Relaxed structures from a DFT study of these cases:
- the reaction SiMe3(NHSiMe3) → SiMe3* + NHSiMe3* (SiMe3(NHSiMe3) = hexamethyldisilazane) on amorphous HfO2 with 6.7 OH per nm²
- the reaction OH* + SiMe3(NHSiMe3) → hmds* + H2O (SiMe3(NHSiMe3) = hexamethyldisilazane) on amorphous HfO2 with 6.7 OH per nm²
- the reaction O-H* + SiMe3(NHSiMe3) → O-SiMe3* + SiMe3(NH2) (SiMe3(NHSiMe3) = hexamethyldisilazane) on amorphous HfO2 with 6.7 OH per nm²
- hexamethyldisilazane adsorbed on amorphous HfO2 with 6.7 OH per nm²

They can include metastable forms and reference structures, such as a clean host or a free molecule. Learned potentials proposed many of the starting structures, and made any amorphous part.

A slab (C3H22Hf28O63Si), relaxed in r2SCAN+rVV10 with the first 49 atoms held:
117
Lattice="11.0452 0 0 -0.3012 10.8186 0 0 0 35" pbc="T T F"
H 3.936 6.808 6
O 4.146 7.474 6.655
H 0.503 1.544 7.021
H 2.618 3.776 7.006
O 1.034 0.885 7.479
O 1.971 3.436 7.627
H 6.892 8.544 7.691
O 1.544 9.102 7.87
O 9.528 8.735 8.066
Hf 3.057 7.979 8.209
H 4.377 10.627 8.22
O 2.018 6.307 8.3
O 4.565 9.685 8.312
O 6.901 8.256 8.61
Hf -0.088 9.996 8.558
O 10.165 4.413 8.75
Hf 2.333 1.742 8.914
O 4.261 1.958 8.916
Hf 1.026 4.792 8.981
H 6.879 6.044 8.958
O 9.872 0.572 9.287
O 6.962 5.309 9.578
O 7.57 2.533 9.751
Hf 8.725 8.243 9.782
O 1.72 0.124 9.932
Hf 5.617 9.168 10.042
O 1.548 3.061 10.13
Hf 8.717 4.309 10.109
O 3.958 7.954 10.117
Hf 5.618 2.347 10.356
O 9.403 6.454 10.39
O 10.53 9.066 10.431
O 5.564 0.263 10.567
Hf 8.797 1.012 10.78
O 7.66 9.826 10.836
O 0.983 5.385 10.872
O 5.046 4.194 10.951
O 6.887 7.56 10.973
O 9.74 2.813 11.216
Hf 6.206 5.764 11.69
O 1.466 8.172 11.661
Hf 0.732 10.249 11.7
Hf -0.152 6.857 11.828
Hf 0.517 3.438 11.92
O 7.726 4.499 11.956
O 4.279 2.08 12.061
O 6.846 1.814 12.203
Hf 3.387 7.977 12.179
O 5.192 9.052 12.168
O 9.96 0.162 12.261
O 0.982 1.478 12.338
O 4.173 6.114 12.329
Hf 5.149 0.299 12.636
O 10.298 5.039 12.594
O 2.8 10.178 12.55
Hf 7.383 8.698 12.744
Hf 4.029 4.002 12.77
O 9.407 8.091 12.789
O 2.089 3.88 13.158
O 6.733 6.885 13.467
O 6.687 10.461 13.486
Hf 7.486 3.127 13.607
O 5.78 4.246 13.602
O 0.453 9.905 13.729
O 0.391 6.873 13.919
Hf 10.79 1.063 13.988
O -0.07 3.154 14.225
O 3.021 8.112 14.244
O 8.861 1.724 14.253
O 4.43 0.167 14.536
Hf 10.227 5.154 14.579
O 8.286 4.698 14.797
Hf 10.157 8.595 14.751
O 7.944 8.764 14.829
Hf 2.252 10.088 14.76
H 5.813 4.844 14.921
O 3.211 5.206 15.016
Hf 7.914 0.128 15.136
O 1.572 1.228 15.069
O 6.573 1.883 15.115
Hf 1.863 3.325 15.154
O 3.911 2.866 15.273
Hf 7.417 6.69 15.372
Hf 1.93 6.804 15.376
O 9.63 10.52 15.393
O 9.457 6.839 15.619
O 0.751 5.046 15.815
O 5.896 5.277 15.845
O 0.996 8.621 15.86
Hf 4.932 1.345 16.095
O 3.103 10.69 16.706
O 6.237 10.682 16.678
Hf 4.19 4.667 16.791
O 6.607 7.65 16.929
H 6.136 9.751 16.959
O 2.351 3.58 17.238
O 2.935 6.432 17.179
H 2.484 10.751 17.439
H 6.017 7.145 17.511
H 1.682 4.162 17.616
O 4.994 2.763 17.695
H 3.169 6.906 17.981
O 4.944 5.584 18.434
H 5.728 5.247 18.872
H 4.62 0.016 19.097
H 6.357 0.275 19.223
H 7.453 3.435 19.204
Si 5.164 2.462 19.33
C 5.388 0.623 19.583
H 2.754 2.497 19.876
C 6.7 3.313 19.987
H 3.477 4.09 20.128
C 3.641 3.017 20.244
H 6.504 4.291 20.432
H 5.335 0.412 20.655
H 7.151 2.701 20.773
H 3.744 2.804 21.312

A slab (C3H22Hf28O63Si), relaxed in r2SCAN+rVV10 with the first 49 atoms held:
117
Lattice="11.0452 0 0 -0.3012 10.8186 0 0 0 35" pbc="T T F"
H 3.936 6.808 6
O 4.146 7.474 6.655
H 0.503 1.544 7.021
H 2.618 3.776 7.006
O 1.034 0.885 7.479
O 1.971 3.436 7.627
H 6.892 8.544 7.691
O 1.544 9.102 7.87
O 9.528 8.735 8.066
Hf 3.057 7.979 8.209
H 4.377 10.627 8.22
O 2.018 6.307 8.3
O 4.565 9.685 8.312
O 6.901 8.256 8.61
Hf -0.088 9.996 8.558
O 10.165 4.413 8.75
Hf 2.333 1.742 8.914
O 4.261 1.958 8.916
Hf 1.026 4.792 8.981
H 6.879 6.044 8.958
O 9.872 0.572 9.287
O 6.962 5.309 9.578
O 7.57 2.533 9.751
Hf 8.725 8.243 9.782
O 1.72 0.124 9.932
Hf 5.617 9.168 10.042
O 1.548 3.061 10.13
Hf 8.717 4.309 10.109
O 3.958 7.954 10.117
Hf 5.618 2.347 10.356
O 9.403 6.454 10.39
O 10.53 9.066 10.431
O 5.564 0.263 10.567
Hf 8.797 1.012 10.78
O 7.66 9.826 10.836
O 0.983 5.385 10.872
O 5.046 4.194 10.951
O 6.887 7.56 10.973
O 9.74 2.813 11.216
Hf 6.206 5.764 11.69
O 1.466 8.172 11.661
Hf 0.732 10.249 11.7
Hf -0.152 6.857 11.828
Hf 0.517 3.438 11.92
O 7.726 4.499 11.956
O 4.279 2.08 12.061
O 6.846 1.814 12.203
Hf 3.387 7.977 12.179
O 5.192 9.052 12.168
O 9.961 0.162 12.26
O 0.983 1.478 12.339
O 4.173 6.114 12.329
O 2.8 10.178 12.55
Hf 5.148 0.299 12.635
O 10.298 5.038 12.594
Hf 7.383 8.698 12.744
Hf 4.028 4.003 12.769
O 9.407 8.092 12.789
O 2.089 3.879 13.159
O 6.733 6.885 13.467
O 6.686 10.461 13.486
Hf 7.485 3.126 13.607
O 5.778 4.245 13.602
O 0.453 9.906 13.73
O 0.391 6.873 13.918
Hf 10.791 1.062 13.989
O -0.07 3.155 14.227
O 3.02 8.112 14.243
O 8.861 1.723 14.251
O 4.428 0.17 14.535
Hf 10.227 5.154 14.579
O 8.286 4.697 14.799
Hf 10.157 8.595 14.751
O 7.945 8.764 14.829
Hf 2.253 10.088 14.76
H 5.812 4.844 14.922
O 3.211 5.205 15.016
Hf 7.914 0.128 15.136
O 1.572 1.229 15.071
O 6.575 1.884 15.118
Hf 1.864 3.325 15.156
O 3.911 2.867 15.279
Hf 7.417 6.689 15.373
Hf 1.93 6.804 15.376
O 9.631 10.52 15.393
O 9.457 6.838 15.618
O 0.751 5.048 15.815
O 5.896 5.277 15.846
O 0.996 8.62 15.861
Hf 4.933 1.344 16.096
O 3.107 10.688 16.708
O 6.235 10.676 16.675
Hf 4.19 4.666 16.792
O 6.609 7.65 16.929
H 6.134 9.745 16.954
O 2.351 3.581 17.24
O 2.937 6.433 17.178
H 2.491 10.746 17.443
H 6.018 7.145 17.511
H 1.682 4.163 17.621
O 4.993 2.759 17.697
H 3.179 6.912 17.975
O 4.946 5.585 18.434
H 5.731 5.256 18.877
H 4.631 0.031 19.148
H 7.44 3.517 19.121
H 6.375 0.279 19.209
Si 5.191 2.473 19.331
C 5.421 0.638 19.599
H 2.789 2.516 19.909
C 6.738 3.34 19.941
H 3.52 4.106 20.155
C 3.682 3.033 20.266
H 6.536 4.294 20.435
H 5.405 0.44 20.674
H 7.253 2.715 20.675
H 3.796 2.815 21.332

A slab (C6H31Hf28NO62Si2), relaxed in r2SCAN+rVV10 with the first 49 atoms held:
130
Lattice="11.0452 0 0 -0.3012 10.8186 0 0 0 35" pbc="T T F"
H 3.936 6.808 6
O 4.146 7.474 6.655
H 0.503 1.544 7.021
H 2.618 3.776 7.006
O 1.034 0.885 7.479
O 1.971 3.436 7.627
H 6.892 8.544 7.691
O 1.544 9.102 7.87
O 9.528 8.735 8.066
Hf 3.057 7.979 8.209
H 4.377 10.627 8.22
O 2.018 6.307 8.3
O 4.565 9.685 8.312
O 6.901 8.256 8.61
Hf -0.088 9.996 8.558
O 10.165 4.413 8.75
Hf 2.333 1.742 8.914
O 4.261 1.958 8.916
Hf 1.026 4.792 8.981
H 6.879 6.044 8.958
O 9.872 0.572 9.287
O 6.962 5.309 9.578
O 7.57 2.533 9.751
Hf 8.725 8.243 9.782
O 1.72 0.124 9.932
Hf 5.617 9.168 10.042
O 1.548 3.061 10.13
Hf 8.717 4.309 10.109
O 3.958 7.954 10.117
Hf 5.618 2.347 10.356
O 9.403 6.454 10.39
O 10.53 9.066 10.431
O 5.564 0.263 10.567
Hf 8.797 1.012 10.78
O 7.66 9.826 10.836
O 0.983 5.385 10.872
O 5.046 4.194 10.951
O 6.887 7.56 10.973
O 9.74 2.813 11.216
Hf 6.206 5.764 11.69
O 1.466 8.172 11.661
Hf 0.732 10.249 11.7
Hf -0.152 6.857 11.828
Hf 0.517 3.438 11.92
O 7.726 4.499 11.956
O 4.279 2.08 12.061
O 6.846 1.814 12.203
Hf 3.387 7.977 12.179
O 5.192 9.052 12.168
O 9.97 0.183 12.263
O 1.002 1.498 12.362
O 4.183 6.131 12.358
Hf 5.16 0.304 12.637
O 10.288 5.045 12.611
O 2.78 10.191 12.561
Hf 7.387 8.697 12.742
Hf 4.041 3.942 12.822
O 9.415 8.106 12.799
O 2.065 4.053 13.147
O 6.766 6.896 13.472
O 6.71 10.469 13.469
Hf 7.469 3.163 13.593
O 5.801 4.341 13.632
O 0.443 9.914 13.734
O 0.394 6.87 13.928
Hf 10.778 1.072 14.002
O -0.048 3.162 14.215
O 3.004 8.099 14.236
O 8.851 1.762 14.293
O 4.48 0.03 14.541
Hf 10.247 5.153 14.602
O 3.838 2.736 14.688
Hf 10.154 8.619 14.749
O 8.297 4.711 14.847
O 7.936 8.776 14.847
Hf 2.248 10.083 14.757
O 6.503 1.891 14.994
H 5.734 4.986 15
Hf 7.866 0.173 15.134
O 1.541 1.221 15.1
Hf 1.888 3.339 15.091
O 3.209 5.17 15.225
Hf 7.465 6.719 15.385
Hf 1.932 6.815 15.369
O 9.597 10.536 15.396
O 9.491 6.858 15.632
Hf 4.777 1.485 15.92
O 0.776 5.021 15.854
O 5.847 5.462 15.904
O 0.996 8.628 15.867
O 6.459 0.05 16.69
O 3.084 10.8 16.699
Hf 4.225 4.92 17.004
H 5.9 9.995 17.014
O 2.799 3.258 17.069
O 3.108 6.775 17.121
O 6.816 7.59 17.083
O 5.349 3.075 17.231
H 6.302 3.207 17.184
H 2.718 0.154 17.371
H 7.394 8.231 17.504
H 3.176 7.41 17.838
H 2.311 3.187 17.896
H 7.443 4.461 17.856
H 1.192 5.124 18.325
H 7.619 5.988 18.681
C 7.407 4.93 18.84
N 4.368 5.192 19.095
H 8.229 4.505 19.424
C 1.397 4.964 19.385
H 2.057 7.957 19.356
H 1.355 3.888 19.597
H 5.722 2.278 19.717
Si 5.854 4.753 19.899
H 0.563 5.408 19.938
H 3.753 8.099 19.867
Si 3.002 5.705 20.036
C 2.806 7.588 20.065
C 5.808 2.99 20.54
H 6.723 2.759 21.093
H 5.926 6.928 21.143
H 2.473 7.914 21.054
H 4.967 2.821 21.217
C 6.247 5.902 21.341
H 7.33 5.925 21.492
C 3.028 5.167 21.837
H 3.288 4.116 21.971
H 2.016 5.303 22.23
H 5.797 5.581 22.28
H 3.697 5.764 22.455

A slab (C6H31Hf28NO62Si2), relaxed in r2SCAN+rVV10 with the first 49 atoms held:
130
Lattice="11.0452 0 0 -0.3012 10.8186 0 0 0 35" pbc="T T F"
H 3.936 6.808 6
O 4.146 7.474 6.655
H 0.503 1.544 7.021
H 2.618 3.776 7.006
O 1.034 0.885 7.479
O 1.971 3.436 7.627
H 6.892 8.544 7.691
O 1.544 9.102 7.87
O 9.528 8.735 8.066
Hf 3.057 7.979 8.209
H 4.377 10.627 8.22
O 2.018 6.307 8.3
O 4.565 9.685 8.312
O 6.901 8.256 8.61
Hf -0.088 9.996 8.558
O 10.165 4.413 8.75
Hf 2.333 1.742 8.914
O 4.261 1.958 8.916
Hf 1.026 4.792 8.981
H 6.879 6.044 8.958
O 9.872 0.572 9.287
O 6.962 5.309 9.578
O 7.57 2.533 9.751
Hf 8.725 8.243 9.782
O 1.72 0.124 9.932
Hf 5.617 9.168 10.042
O 1.548 3.061 10.13
Hf 8.717 4.309 10.109
O 3.958 7.954 10.117
Hf 5.618 2.347 10.356
O 9.403 6.454 10.39
O 10.53 9.066 10.431
O 5.564 0.263 10.567
Hf 8.797 1.012 10.78
O 7.66 9.826 10.836
O 0.983 5.385 10.872
O 5.046 4.194 10.951
O 6.887 7.56 10.973
O 9.74 2.813 11.216
Hf 6.206 5.764 11.69
O 1.466 8.172 11.661
Hf 0.732 10.249 11.7
Hf -0.152 6.857 11.828
Hf 0.517 3.438 11.92
O 7.726 4.499 11.956
O 4.279 2.08 12.061
O 6.846 1.814 12.203
Hf 3.387 7.977 12.179
O 5.192 9.052 12.168
O 9.959 0.166 12.264
O 0.981 1.48 12.342
O 4.173 6.111 12.334
O 2.795 10.179 12.545
Hf 5.153 0.298 12.634
O 10.3 5.035 12.599
Hf 7.386 8.7 12.744
Hf 4.028 4 12.771
O 9.407 8.093 12.788
O 2.089 3.882 13.161
O 6.735 6.886 13.47
O 6.692 10.462 13.487
Hf 7.478 3.127 13.612
O 5.77 4.251 13.625
O 0.451 9.902 13.729
O 0.387 6.869 13.913
Hf 10.796 1.066 13.995
O -0.062 3.157 14.245
O 3.024 8.107 14.229
O 8.865 1.732 14.26
O 4.434 0.135 14.53
Hf 10.225 5.15 14.585
O 8.274 4.71 14.779
Hf 10.159 8.593 14.751
O 7.948 8.764 14.829
Hf 2.247 10.085 14.762
H 5.76 4.877 14.939
O 3.201 5.169 15.045
Hf 7.919 0.131 15.139
O 1.582 1.219 15.071
O 6.571 1.871 15.105
Hf 1.878 3.337 15.169
O 3.908 2.843 15.298
Hf 1.945 6.792 15.347
Hf 7.411 6.695 15.374
O 9.634 10.519 15.394
O 9.452 6.84 15.617
O 0.75 5.063 15.831
O 5.852 5.32 15.864
O 1.003 8.605 15.857
Hf 4.933 1.308 16.086
O 3.12 10.654 16.712
O 6.249 10.682 16.697
Hf 4.203 4.663 16.865
O 6.588 7.72 16.905
H 6.163 9.741 16.958
O 3.083 6.543 17.098
H 7.525 3.902 17.246
O 2.354 3.605 17.258
H 5.999 7.24 17.502
H 2.516 10.719 17.457
O 5.004 2.75 17.618
H 1.667 4.162 17.642
H 8.256 5.491 17.582
H 3.182 7.156 17.83
C 7.852 4.578 18.034
H 5.248 2.756 18.546
H 8.703 4.115 18.547
N 4.963 5.319 18.793
H 1.577 5.902 18.97
H 3.891 8.396 18.958
Si 6.578 4.97 19.359
H 7.433 7.275 19.553
C 2.109 5.524 19.844
H 6.709 2.515 19.889
H 2.02 4.434 19.864
C 4.019 7.922 19.937
Si 3.919 6.034 19.99
C 7.35 6.435 20.249
H 5.005 8.238 20.287
C 6.617 3.44 20.471
H 8.366 6.169 20.555
H 3.275 8.362 20.607
H 1.587 5.902 20.728
H 5.753 3.341 21.128
H 7.508 3.475 21.105
H 6.821 6.785 21.135
C 4.286 5.54 21.77
H 3.946 4.52 21.96
H 5.326 5.608 22.085
H 3.702 6.197 22.421

A slab (C6H33Hf28NO63Si2), relaxed in r2SCAN+rVV10 with the first 49 atoms held:
133
Lattice="11.0452 0 0 -0.3012 10.8186 0 0 0 35" pbc="T T F"
H 3.936 6.808 6
O 4.146 7.474 6.655
H 0.503 1.544 7.021
H 2.618 3.776 7.005
O 1.034 0.885 7.479
O 1.971 3.436 7.627
H 6.892 8.544 7.691
O 1.544 9.102 7.87
O 9.528 8.735 8.066
Hf 3.057 7.979 8.209
H 4.377 10.627 8.22
O 2.018 6.307 8.3
O 4.565 9.685 8.312
O 6.901 8.256 8.61
Hf -0.088 9.996 8.558
O 10.165 4.413 8.75
Hf 2.333 1.742 8.914
O 4.261 1.958 8.916
Hf 1.026 4.792 8.981
H 6.879 6.044 8.958
O 9.872 0.572 9.287
O 6.962 5.309 9.578
O 7.57 2.533 9.751
Hf 8.725 8.243 9.782
O 1.72 0.124 9.932
Hf 5.617 9.168 10.042
O 1.548 3.061 10.13
Hf 8.717 4.309 10.109
O 3.958 7.954 10.117
Hf 5.618 2.347 10.356
O 9.403 6.454 10.39
O 10.53 9.066 10.431
O 5.564 0.263 10.567
Hf 8.797 1.012 10.78
O 7.66 9.826 10.836
O 0.983 5.385 10.872
O 5.046 4.194 10.951
O 6.887 7.56 10.973
O 9.74 2.813 11.216
Hf 6.206 5.764 11.69
O 1.466 8.172 11.661
Hf 0.732 10.249 11.7
Hf -0.152 6.857 11.828
Hf 0.517 3.438 11.92
O 7.726 4.499 11.956
O 4.279 2.08 12.061
O 6.846 1.814 12.203
Hf 3.387 7.977 12.179
O 5.192 9.052 12.168
O 9.964 0.165 12.26
O 0.988 1.479 12.343
O 4.171 6.114 12.332
Hf 5.163 0.302 12.639
O 10.295 5.036 12.598
O 2.793 10.184 12.557
Hf 7.385 8.69 12.744
Hf 4.032 3.996 12.784
O 9.409 8.092 12.789
O 2.086 3.884 13.145
O 6.734 6.89 13.472
O 6.703 10.458 13.483
Hf 7.485 3.139 13.603
O 5.785 4.267 13.614
O 0.454 9.902 13.724
O 0.386 6.872 13.914
Hf 10.791 1.065 13.988
O -0.064 3.155 14.229
O 3.026 8.11 14.239
O 8.865 1.734 14.258
O 4.457 0.098 14.545
Hf 10.233 5.152 14.584
Hf 10.167 8.597 14.746
Hf 2.251 10.082 14.744
O 8.287 4.707 14.818
O 7.954 8.761 14.834
H 5.75 4.961 14.915
O 3.193 5.178 15.003
Hf 7.92 0.133 15.135
O 1.573 1.213 15.081
O 6.568 1.867 15.063
Hf 1.868 3.329 15.144
O 3.899 2.832 15.203
Hf 7.454 6.702 15.389
Hf 1.947 6.787 15.363
O 9.636 10.524 15.38
O 9.48 6.843 15.634
O 0.754 5.047 15.824
O 5.837 5.403 15.833
O 1.006 8.623 15.859
Hf 4.94 1.356 16.056
O 6.242 10.711 16.696
Hf 4.185 4.698 16.822
O 3.077 10.747 16.757
H 6.18 9.783 17.005
O 3.022 6.519 17.122
O 2.377 3.552 17.22
N 6.812 7.602 17.189
H 2.656 0.296 17.283
O 5.075 2.823 17.547
H 5.913 7.199 17.451
H 1.699 4.084 17.653
H 9.791 8.873 17.706
H 3.163 7.231 17.788
H 3.367 9.396 17.905
H 8.595 10.071 18.22
H 9.371 5.9 18.308
H 5.449 2.97 18.42
C 9.035 9.1 18.462
H 0.709 10.453 18.469
O 4.843 5.219 18.627
Si 7.747 7.752 18.642
O 3.349 8.716 18.612
H 0.551 7.391 18.871
H 7.898 5.334 19.116
H 4.653 6.013 19.128
C 8.624 6.15 19.069
H 2.209 0.593 19.382
H 9.571 9.214 19.408
C 1.253 10.536 19.415
C 1.093 7.482 19.816
Si 2.204 8.975 19.802
H 5.949 9.031 19.805
H 9.138 6.201 20.032
H 1.671 6.565 19.96
C 6.615 8.206 20.068
H 0.508 10.733 20.191
H 5.991 7.356 20.357
H 0.356 7.535 20.62
H 7.188 8.496 20.952
C 3.099 9.147 21.426
H 3.766 10.012 21.417
H 3.71 8.266 21.635
H 2.398 9.271 22.255
